Relaxed surfaces of SrO2 (I4/mmm)

Miller indices refer to the conventional cell with roughly a = 3.6 Å, c = 6.6 Å. A slab's termination, or an adsorbate's site, needn't be the most stable one. Unless it was free, the lattice is the bulk crystal's, which may come from another functional.

A (001) slab (10 O and 5 Sr atoms), relaxed in r2SCAN:
15
Lattice="3.5377 0 0 0 3.5377 0 0 0 30.2379" pbc="T T F"
O 0 0 7.684
Sr 1.769 1.769 8.485
O 0 0 9.186
O 1.769 1.769 11.037
Sr 0 0 11.774
O 1.769 1.769 12.524
O 0 0 14.374
Sr 1.769 1.769 15.119
O 0 0 15.864
O 1.769 1.769 17.714
Sr 0 0 18.464
O 1.769 1.769 19.201
O 0 0 21.051
Sr 1.769 1.769 21.753
O 0 0 22.554
